Relaxed point defects in SrAl2S4 (Fddd)

Each is one defect in a periodic cell, named by the atoms that it adds and removes. Nearby atoms may have rearranged, and its site needn't be the most stable one. Unless it was free, the lattice is the bulk crystal's, which may come from another functional.

Si in place of one Al atom (Al63S128SiSr32, atomic moments summing to 0.6 μB), relaxed in r2SCAN:
224
Lattice="-12.1753 10.275 -10.5216 12.1753 10.275 -10.5216 -12.1753 -10.275 -10.5216" pbc="T T T"
S -9.125 10.307 -28.004
Al -10.691 5.407 -26.293
S -15.044 6.661 -26.319
S -9.258 7.125 -26.286
S -12.342 8.752 -26.32
Al -10.151 9.21 -26.305
Al -8.122 11.416 -26.3
S -18.251 5.139 -24.6
S -12.182 5.126 -24.606
S -6.081 5.146 -24.599
S -9.144 10.309 -24.602
S -6.074 15.416 -24.611
Sr -10.648 2.554 -23.655
Sr -13.695 7.711 -23.673
Sr -7.612 7.719 -23.677
Sr -4.564 12.853 -23.648
S -9.141 5.14 -22.754
S -15.205 5.13 -22.746
S -3.032 5.137 -22.742
S -6.079 10.28 -22.75
S -3.045 15.415 -22.744
S -15.387 1.531 -21.061
S -3.212 1.534 -21.056
S -18.093 3.613 -21.056
S -5.92 3.613 -21.064
Al -8.111 4.053 -21.052
Al -16.696 5.401 -21.056
Al -4.529 5.405 -21.057
S -5.968 7.115 -21.063
S -9.254 8.31 -21.065
Al -10.692 10.022 -21.059
Al -7.111 11.37 -21.05
S -9.302 11.814 -21.064
Al -19.745 0.27 -21.029
Al -7.568 0.263 -21.036
Al -13.195 1.089 -21.049
Al -1.021 1.093 -21.04
S -21.186 1.977 -21.021
S -9.007 1.973 -21.032
S -12.293 3.165 -21.036
S -0.123 3.172 -21.021
Al -13.731 4.877 -21.04
Al -1.564 4.88 -21.034
Al -10.151 6.23 -21.047
S -12.343 6.67 -21.034
S -0.17 6.67 -21.019
S -2.875 8.746 -21.025
Al -5.067 9.192 -21.043
Al -1.482 10.536 -21.03
S -2.92 12.247 -21.023
S -6.212 13.448 -21.034
Al -2.019 14.325 -21.043
Al -4.063 16.502 -21.041
S -15.221 5.149 -19.352
S -12.16 10.273 -19.35
S -18.253 0.002 -19.341
S -12.181 0.003 -19.342
S -6.078 -0.007 -19.346
S -0.007 0.005 -19.334
S -9.123 5.142 -19.345
S -3.059 5.148 -19.348
S -6.097 10.282 -19.342
S 0.014 10.259 -19.342
S -3.034 15.414 -19.337
Sr -19.788 -2.557 -18.377
Sr -7.612 -2.568 -18.386
Sr -16.735 2.577 -18.411
Sr -10.654 2.573 -18.416
Sr -4.58 2.568 -18.422
Sr 1.515 2.587 -18.405
Sr -13.688 7.711 -18.386
Sr -7.612 7.712 -18.445
Sr -1.522 7.698 -18.379
Sr -4.565 12.847 -18.416
Sr 1.526 12.829 -18.399
Sr -1.52 17.984 -18.444
S -15.232 0.001 -17.478
S -9.127 0.003 -17.488
S -3.059 -0.009 -17.482
S -18.216 5.15 -17.493
S -12.178 5.142 -17.488
S -6.089 5.149 -17.483
S -0.069 5.154 -17.453
S -9.138 10.275 -17.48
S -3.038 10.261 -17.486
S 3.055 10.251 -17.48
S 0.014 15.415 -17.478
Al -10.692 -4.872 -15.773
Al -17.243 -4.04 -15.784
Al -5.063 -4.048 -15.785
S -15.05 -3.601 -15.795
S -9.255 -3.162 -15.767
S -18.141 -1.961 -15.765
S -5.965 -1.972 -15.767
S -12.348 -1.525 -15.797
Al -10.156 -1.085 -15.785
Al -4.53 -0.258 -15.775
Al -16.707 -0.247 -15.773
Al -13.738 0.269 -15.791
Al -1.567 0.26 -15.795
Al -8.116 1.091 -15.78
S -18.097 1.547 -15.767
S -5.926 1.529 -15.768
S -12.292 1.973 -15.799
S -0.14 1.981 -15.806
S -9.013 3.17 -15.799
S 3.162 3.231 -15.798
S -15.376 3.61 -15.767
S -3.267 3.588 -15.779
Al -1.092 4.031 -15.771
Al -13.188 4.052 -15.78
Al -7.579 4.882 -15.791
Al 4.63 4.936 -15.807
Al -16.758 5.408 -15.778
Al -4.623 5.405 -15.775
Al -11.154 6.234 -15.785
S -8.965 6.676 -15.797
S 3.341 6.793 -15.841
S -15.316 7.117 -15.767
S -3.17 7.101 -15.764
S -12.05 8.313 -15.766
S -6.263 8.744 -15.797
S 5.967 8.764 -15.802
Al -4.073 9.176 -15.784
Al 1.612 9.922 -15.769
Al -10.608 10.019 -15.773
Al -7.647 10.541 -15.79
Al 4.553 10.531 -15.794
Al -2.022 11.342 -15.779
S 0.182 11.687 -15.766
S -6.205 12.249 -15.799
S 5.971 12.258 -15.799
S -2.899 13.425 -15.799
S 2.872 13.889 -15.766
Al -7.106 14.326 -15.78
Al 5.065 14.331 -15.779
Al -1.476 15.148 -15.79
Si 1.114 6.072 -15.73
S 0.232 8.127 -15.736
S -12.184 -5.139 -14.083
S -15.21 0.015 -14.085
S -9.144 0.003 -14.078
S -3.036 0.008 -14.087
S -12.162 5.143 -14.077
S -6.108 5.135 -14.084
S -9.117 10.288 -14.083
S -3.057 10.262 -14.077
S 3.083 10.267 -14.084
S -0.146 5.118 -14.038
Sr -13.698 -2.563 -13.152
Sr -7.612 -2.567 -13.155
Sr -10.654 2.573 -13.179
Sr 1.5 2.591 -13.187
Sr 4.604 7.713 -13.16
Sr -4.565 12.846 -13.179
Sr 7.615 12.849 -13.184
Sr -10.649 -7.7 -13.118
Sr -4.576 2.569 -13.117
Sr -13.689 7.711 -13.15
Sr -7.614 7.71 -13.148
Sr -1.546 7.698 -13.133
S -9.139 -5.133 -12.219
S -12.186 0.01 -12.216
S -6.083 0.005 -12.229
S -0.012 0.016 -12.223
S -9.122 5.133 -12.212
S -3.082 5.141 -12.212
S 3.043 5.146 -12.233
S -12.163 10.281 -12.22
S -6.1 10.286 -12.215
S 0.008 10.269 -12.229
S 6.085 10.29 -12.218
S -5.955 -3.161 -10.555
Al -8.111 -6.221 -10.515
Al -10.151 -4.043 -10.513
S -9.249 -1.968 -10.542
S -2.869 -1.526 -10.509
Al -5.059 -1.082 -10.528
Al -10.69 -0.263 -10.53
Al -1.481 0.268 -10.514
Al -7.107 1.093 -10.523
S -9.3 1.53 -10.529
S -2.923 1.975 -10.506
S -6.212 3.172 -10.5
S -12.003 3.606 -10.529
S 0.165 3.615 -10.535
Al -2.029 4.055 -10.523
Al -7.653 4.879 -10.503
Al 4.521 4.88 -10.528
Al -10.615 5.399 -10.523
Al 1.558 5.405 -10.534
Al -4.08 6.228 -10.501
S -6.268 6.675 -10.494
S 5.92 6.667 -10.507
S -12.049 7.113 -10.534
S 0.12 7.113 -10.535
S -3.174 8.304 -10.525
S 9.01 8.306 -10.537
S 3.217 8.747 -10.509
S -8.961 8.752 -10.501
Al -11.152 9.193 -10.513
Al 1.026 9.187 -10.521
Al -4.608 10.018 -10.526
Al 7.573 10.017 -10.528
S -9.125 -5.13 -8.808
S -6.08 0.009 -8.822
S -9.146 5.144 -8.815
S -3.034 5.14 -8.808
S 3.034 5.146 -8.834
Sr -7.566 -2.56 -7.937
Sr -4.56 2.575 -7.887
Sr 1.524 2.574 -7.894
Sr -1.522 7.712 -7.917
S -3.007 0.016 -6.97
S -6.098 5.146 -6.964
S 0.013 5.15 -6.958
S 6.083 5.139 -6.965
Al -4.027 -1.071 -5.264
Al -2.004 1.104 -5.259
S -2.916 3.175 -5.276
Al -1.48 4.885 -5.268
S 0.185 1.543 -5.244
S 2.878 3.613 -5.245
S -3.023 0.015 -3.553

Si in place of one Al atom (Al15S32SiSr8, charge +1), relaxed in HSE06:
56
Lattice="-6.0877 10.275 0 -6.0877 -10.275 0 -6.0877 0 10.5216" pbc="T T T"
S -6.202 -7.111 0.04
Al -7.647 -5.411 0.004
Al -4.064 -4.06 0.002
S -6.255 -3.619 0.024
S -3.171 -1.977 -0.001
S -8.963 -1.515 0
Al -4.61 -0.268 0.004
Al -7.564 0.275 0.003
Al -1.022 1.087 0.006
S -3.214 1.522 0.001
S -9.006 1.978 0.002
S -9.133 -5.136 1.702
S -12.176 -0.002 1.705
S -6.086 -0.006 1.702
S -9.121 5.13 1.704
Sr -7.669 -2.542 2.601
Sr -10.61 2.525 2.599
Sr -4.583 2.566 2.617
Sr -7.599 7.719 2.556
S -6.014 -5.043 3.626
S -9.137 -0.017 3.559
S -3.042 -0.005 3.56
S -6.114 5.156 3.574
S -12.371 -1.539 5.247
S -12.296 2 5.248
S -9.026 3.134 5.248
S -9.3 -6.642 5.276
Al -7.12 -6.22 5.267
Al -10.716 -4.857 5.271
S -9.256 -3.171 5.276
S -5.924 -2.035 5.275
Al -10.175 -1.106 5.258
Al -4.479 -0.269 5.27
Al -13.731 0.274 5.254
Al -8.121 1.059 5.266
S -5.925 1.466 5.276
Al -7.588 4.822 5.254
Si -11.181 6.262 5.265
S -9.085 6.618 5.251
S -12.092 5.235 6.909
S -12.222 -5.135 6.951
S -15.199 0.011 6.964
S -9.157 -0.02 6.965
Sr -10.666 -7.707 7.936
Sr -13.681 -2.551 7.937
Sr -10.61 2.534 7.895
Sr -7.664 -2.53 7.95
S -9.127 -5.132 8.805
S -12.175 0.01 8.828
S -6.089 0.003 8.815
S -9.116 5.13 8.825
Al -17.242 -1.082 10.516
S -12 3.618 10.48
Al -14.192 4.055 10.513
Al -10.605 5.408 10.515
S -12.049 7.112 10.499

Si in place of one Al atom (Al15S32SiSr8, atomic moments summing to 0.6 μB), relaxed in HSE06:
56
Lattice="-6.0877 10.275 0 -6.0877 -10.275 0 -6.0877 0 10.5216" pbc="T T T"
S -6.217 -7.103 0.008
Al -7.663 -5.399 0.001
Al -4.079 -4.049 0.02
S -6.268 -3.607 0.03
S -8.96 -1.523 0.016
Al -7.575 0.273 0.013
S -9.021 1.977 0.019
Al -8.123 4.057 0.002
S -9.154 -5.134 1.687
S -12.179 0.01 1.698
S -6.082 -0.016 1.699
S -9.132 5.14 1.718
Sr -10.666 2.587 2.635
Sr -4.58 2.554 2.634
Sr -7.582 7.714 2.586
Sr -7.619 -2.573 2.662
S -6.161 -5.117 3.588
S -9.109 0.028 3.555
S -3.048 -0.026 3.561
S -6.059 5.149 3.55
S -12.311 -1.508 5.241
Al -13.73 0.256 5.247
S -12.315 1.984 5.236
S -8.994 3.219 5.246
Al -7.558 4.946 5.24
S -8.846 6.8 5.207
S -9.351 -6.677 5.265
Al -7.176 -6.24 5.272
Al -10.695 -4.851 5.264
S -9.244 -3.149 5.275
S -5.858 -2.155 5.301
Al -10.134 -1.061 5.256
Al -4.491 -0.353 5.272
Al -8.121 1.125 5.267
S -5.912 1.423 5.276
Si -11.064 6.069 5.308
S -12.176 -5.138 6.955
S -15.196 -0.007 6.958
S -9.136 0.025 6.968
S -12.319 5.127 7
Sr -10.663 -7.716 7.913
Sr -13.672 -2.563 7.888
Sr -7.638 -2.571 7.905
Sr -10.681 2.591 7.857
S -9.169 -5.136 8.831
S -12.189 0.016 8.831
S -6.085 -0.003 8.813
S -9.136 5.139 8.816
S -9.262 -1.97 10.508
Al -17.238 -1.079 10.518
Al -10.696 -0.259 10.516
Al -7.112 1.091 10.514
S -9.303 1.532 10.507
S -12.017 3.618 10.511
Al -10.624 5.409 10.507
S -12.059 7.12 10.493

Si in place of one Al atom (Al15S32SiSr8, charge -1), loosely relaxed in HSE06:
56
Lattice="-6.0877 10.275 0 -6.0877 -10.275 0 -6.0877 0 10.5216" pbc="T T T"
Al -4.089 -4.071 0
S -8.974 -1.553 0.046
Al -7.587 0.239 0.023
S -9.027 1.951 0.018
Al -7.646 -5.443 0.08
S -9.223 -5.107 1.669
S -12.192 -0.017 1.681
S -6.079 -0.012 1.704
S -9.119 5.127 1.685
Sr -10.736 2.637 2.648
Sr -4.539 2.603 2.646
Sr -7.634 7.709 2.602
Sr -7.508 -2.691 2.704
S -6.265 -5.288 3.23
S -9.103 -0.012 3.56
S -3.047 0.025 3.575
S -6.096 5.165 3.591
Al -7.027 -6.12 5.065
S -9.019 6.6 5.144
S -12.352 -1.503 5.242
S -9.247 -6.634 5.292
Al -10.681 -4.889 5.279
S -9.262 -3.158 5.291
S -5.834 -2.043 5.298
Al -10.159 -1.08 5.25
Al -4.528 -0.23 5.28
Al -13.721 0.309 5.258
Al -8.119 1.088 5.266
S -5.927 1.542 5.262
S -12.292 2.011 5.29
S -9.007 3.154 5.263
Al -7.578 4.868 5.292
Si -10.678 6.91 6.609
S -12.125 5.21 6.86
S -12.179 -5.135 6.971
S -15.203 0.045 6.954
S -9.149 -0.003 6.968
Sr -10.683 2.585 7.845
Sr -10.641 -7.691 7.895
Sr -13.848 -2.593 7.867
Sr -7.615 -2.563 7.903
S -9.144 -5.137 8.807
S -12.207 -0.012 8.837
S -6.075 -0.015 8.801
S -9.09 5.044 8.844
S -12.29 -7.143 10.471
S -12.367 -3.634 10.492
S -9.272 -1.989 10.508
Al -17.25 -1.119 10.502
Al -10.71 -0.277 10.514
Al -7.114 1.069 10.496
S -9.31 1.506 10.503
S -12.031 3.588 10.489
Al -14.218 4.032 10.505
Al -10.644 5.387 10.461
S -12.089 7.09 10.505

Si in place of one Al atom (Al15S32SiSr8, charge -2, atomic moments summing to 0.4 μB), loosely relaxed in HSE06:
56
Lattice="-6.0877 10.275 0 -6.0877 -10.275 0 -6.0877 0 10.5216" pbc="T T T"
Al -4.103 -4.085 0.019
S -3.2 -2 0.041
S -8.983 -1.573 0.014
Al -7.65 -5.433 0.068
S -6.019 7.074 0.063
S -9.203 -5.124 1.677
S -12.182 -0.01 1.68
S -6.093 -0.017 1.687
S -9.118 5.099 1.686
Sr -4.513 2.587 2.643
Sr -7.478 -2.697 2.724
Sr -10.718 2.635 2.658
Sr -7.615 7.665 2.68
S -6.252 -5.295 3.248
S -9.071 -0.008 3.545
S -5.993 5.104 3.522
S -3.027 0.037 3.566
Al -6.995 -6.095 5.107
S -8.906 6.658 5.088
S -12.308 -1.472 5.24
Al -10.126 -1.064 5.241
Al -8.089 1.111 5.246
S -5.892 1.541 5.242
S -8.959 3.176 5.223
Al -7.561 4.953 5.184
S -9.213 -6.64 5.301
Al -10.654 -4.905 5.253
S -9.253 -3.154 5.271
S -5.874 -2.017 5.311
Al -4.52 -0.261 5.259
Al -13.706 0.309 5.253
S -12.28 2.017 5.285
S -12.164 -5.169 6.918
S -15.2 0.047 6.941
S -9.135 0.035 6.951
S -12.217 5.197 6.957
Si -10.965 7.084 6.955
Sr -13.917 -2.669 7.725
Sr -10.679 2.617 7.812
Sr -10.658 -7.697 7.876
Sr -7.701 -2.569 7.929
S -9.183 -5.153 8.821
S -12.201 -0.026 8.82
S -6.091 -0.027 8.806
S -9.116 5.045 8.855
S -12.295 -7.134 10.469
S -12.375 -3.627 10.485
Al -17.265 -1.143 10.497
Al -10.716 -0.284 10.505
Al -13.682 0.215 10.514
Al -7.104 1.071 10.498
S -9.306 1.495 10.492
S -15.115 1.935 10.513
S -12.033 3.573 10.49
Al -14.222 4.019 10.496
Al -10.656 5.381 10.493

Si in place of one Al atom (Al15S32SiSr8, charge -3), relaxed in HSE06:
56
Lattice="-6.0877 10.275 0 -6.0877 -10.275 0 -6.0877 0 10.5216" pbc="T T T"
S -6.214 -7.11 0.035
S -8.979 -1.568 0.03
Al -11.162 -1.092 0.009
Al -1.023 1.092 0.031
S -3.211 1.518 0
S -5.961 7.095 0.004
Al -7.613 -5.348 0.09
S -6.261 -3.577 0.106
S -3.129 -1.993 0.118
Al -4.571 -0.303 0.066
Al -4.075 -4.042 0.816
S -9.182 -5.12 1.707
S -12.173 -0.008 1.727
S -6.108 0.054 1.706
S -8.68 4.738 1.862
Sr -4.544 2.62 2.639
Sr -7.614 7.669 2.626
Sr -10.537 2.516 2.702
Sr -7.566 -2.525 2.849
Si -4.746 -3.498 3.3
S -6.086 -5.338 3.379
S -5.998 5.176 3.52
S -9.16 -0.035 3.617
S -3.132 0.01 3.604
S -9.193 6.575 4.902
Al -7.701 4.837 5.027
S -12.346 1.992 5.215
S -9.242 -6.577 5.284
Al -7.002 -6.085 5.329
Al -10.726 -4.868 5.284
S -12.424 -1.496 5.269
Al -10.227 -1.043 5.329
Al -4.649 -0.103 5.314
Al -13.803 0.313 5.266
S -5.832 1.826 5.294
S -8.884 2.965 5.256
S -9.34 -3.129 5.369
Al -7.816 0.706 5.371
S -6.475 -1.332 5.484
S -12.353 -5.089 6.842
S -15.255 0.021 6.977
S -9.263 0.02 7.051
S -12.329 5.074 7.142
Sr -10.678 2.678 7.74
Sr -10.647 -7.552 7.945
Sr -13.723 -2.584 7.902
Sr -7.684 -2.715 7.952
S -12.138 -0.083 8.86
S -6.095 0.014 8.853
S -9.069 5.151 8.856
S -9.362 -5.045 9.182
S -15.084 1.889 10.389
S -11.923 3.539 10.435
Al -14.132 3.953 10.443
Al -13.651 0.202 10.504
Al -10.612 5.378 10.492

Sn in place of one Al atom (Al15S32SnSr8, charge -1), loosely relaxed in r2SCAN:
56
Lattice="-6.0877 10.275 0 -6.0877 -10.275 0 -6.0877 0 10.5216" pbc="T T T"
Al -4.083 -4.08 0.042
S -6.269 -3.627 0.002
S -3.196 -1.986 0.003
S -8.961 -1.565 0.009
Al -4.614 -0.256 0.005
Al -7.592 0.236 0.023
S -9.027 1.948 0.006
Al -7.635 -5.435 0.097
S -9.214 -5.11 1.679
S -12.178 -0.031 1.667
S -6.085 -0.01 1.704
S -9.1 5.116 1.71
Sr -10.72 2.629 2.648
Sr -4.535 2.595 2.629
Sr -7.603 7.697 2.595
Sr -7.501 -2.677 2.724
S -6.247 -5.286 3.306
S -9.088 0.007 3.539
S -3.06 0.021 3.539
S -6.061 5.141 3.557
Al -7.058 -6.161 5.107
S -8.888 6.653 5.122
S -12.328 -1.496 5.218
Al -10.143 -1.061 5.222
Al -4.565 -0.192 5.233
Al -13.734 0.288 5.222
S -9.278 -6.667 5.269
Al -10.669 -4.897 5.257
S -9.268 -3.152 5.269
S -5.986 -1.894 5.258
Al -8.114 1.112 5.255
S -5.928 1.611 5.25
S -12.294 1.978 5.251
S -9.009 3.181 5.262
Al -7.551 4.876 5.258
Sn -10.671 6.946 6.832
S -15.211 0.013 6.92
S -12.153 -5.163 6.957
S -9.163 0.021 6.953
S -12.335 5.054 7.001
Sr -10.716 2.578 7.826
Sr -10.633 -7.711 7.891
Sr -13.609 -2.576 7.87
Sr -7.751 -2.558 7.89
S -9.188 -5.147 8.836
S -12.195 -0.003 8.838
S -6.09 -0.028 8.784
S -9.088 5.028 8.85
S -12.289 -7.141 10.471
Al -17.24 -1.124 10.479
Al -7.103 1.066 10.49
S -9.297 1.516 10.491
S -12.026 3.577 10.505
Al -14.215 4.027 10.511
Al -10.644 5.372 10.481
S -12.087 7.084 10.468

Sn in place of one Al atom (Al15S32SnSr8, charge -3), relaxed in r2SCAN:
56
Lattice="-6.0877 10.275 0 -6.0877 -10.275 0 -6.0877 0 10.5216" pbc="T T T"
Al -4.029 -3.921 0.031
Al -4.461 5.472 0.009
S -6.141 -7.025 0.052
Al -7.573 -5.322 0.069
S -6.229 -3.51 0.123
S -3.105 -1.856 0.057
S -5.825 3.714 0.08
S -8.983 5.118 1.488
S -6.085 0.097 1.643
S -9.086 -5.051 1.727
S -12.159 0.048 1.671
Sr -4.571 2.638 2.575
Sr -7.662 7.623 2.615
Sr -10.545 2.749 2.677
Sr -7.544 -2.581 2.773
S -3.094 -0.061 3.482
S -9.166 -0.046 3.478
S -6.097 5.178 3.533
S -6.22 -5.049 4.096
S -12.252 1.805 4.932
S -9.342 -6.666 5.033
Al -13.739 0.184 5.137
S -8.808 2.932 5.143
Al -10.705 -4.888 5.222
S -12.357 -1.607 5.189
S -6.374 -1.389 5.19
Al -10.173 -1.087 5.204
Al -4.583 -0.114 5.202
Al -7.776 0.702 5.178
S -5.792 1.782 5.238
Al -7.606 4.806 5.233
S -9.286 -3.166 5.266
S -8.983 6.578 5.288
Al -7.139 -6.522 5.53
Sn -11.137 5.67 6.457
S -12.171 -5.181 6.926
S -15.195 -0.051 6.857
S -9.152 -0.03 6.912
Sr -10.599 2.557 7.69
S -13.438 3.24 7.731
Sr -10.354 -7.618 7.776
Sr -13.719 -2.609 7.81
Sr -7.48 -2.438 7.786
S -9.296 -4.812 8.703
S -12.125 -0.054 8.793
S -6.014 0.125 8.789
S -9.026 5.165 8.873
Al -14.066 4.067 9.966
Al -13.643 0.318 10.439
S -15.029 -1.476 10.485
Al -17.216 -1.016 10.489
Al -10.657 -0.188 10.504
Al -7.049 1.18 10.508
S -9.251 1.599 10.454
S -15.053 2.047 10.504
S -12.008 7.174 10.509

Sn in place of one Al atom (Al15S32SnSr8, charge -2, atomic moments summing to 0.5 μB), loosely relaxed in r2SCAN:
56
Lattice="-6.0877 10.275 0 -6.0877 -10.275 0 -6.0877 0 10.5216" pbc="T T T"
Al -4.095 -4.085 0.042
S -3.201 -1.997 0.031
S -8.983 -1.575 0.002
Al -7.642 -5.436 0.099
S -6.017 7.06 0.07
S -9.199 -5.126 1.702
S -12.184 -0.02 1.676
S -6.092 -0.008 1.681
S -9.11 5.094 1.703
Sr -10.718 2.623 2.649
Sr -4.523 2.59 2.631
Sr -7.466 -2.679 2.737
Sr -7.63 7.669 2.662
S -6.245 -5.302 3.302
S -9.071 0.009 3.523
S -3.029 0.048 3.521
S -6.029 5.116 3.53
Al -7.013 -6.144 5.141
S -8.894 6.662 5.113
Al -10.66 -4.913 5.238
S -9.27 -3.152 5.239
S -5.946 -1.882 5.208
S -12.311 -1.484 5.208
Al -10.129 -1.055 5.207
Al -4.548 -0.194 5.201
Al -13.715 0.301 5.213
Al -8.091 1.118 5.234
S -5.905 1.618 5.233
S -12.267 1.977 5.24
S -8.989 3.18 5.234
Al -7.571 4.929 5.21
S -9.245 -6.661 5.273
S -12.151 -5.181 6.925
S -15.202 0.047 6.899
S -9.148 0.031 6.93
S -12.303 5.042 7.026
Sn -10.793 7.185 7.148
Sr -13.676 -2.635 7.772
Sr -10.711 2.605 7.802
Sr -10.643 -7.714 7.871
Sr -7.766 -2.598 7.874
S -9.207 -5.162 8.838
S -12.195 -0.021 8.815
S -6.109 -0.034 8.799
S -9.107 5.019 8.878
S -12.292 -7.139 10.467
S -12.367 -3.629 10.512
Al -17.271 -1.149 10.493
Al -10.707 -0.269 10.508
Al -13.686 0.211 10.514
Al -7.106 1.068 10.496
S -9.305 1.508 10.48
S -15.116 1.933 10.505
S -12.03 3.56 10.517
Al -14.22 4.014 10.503
Al -10.652 5.361 10.52
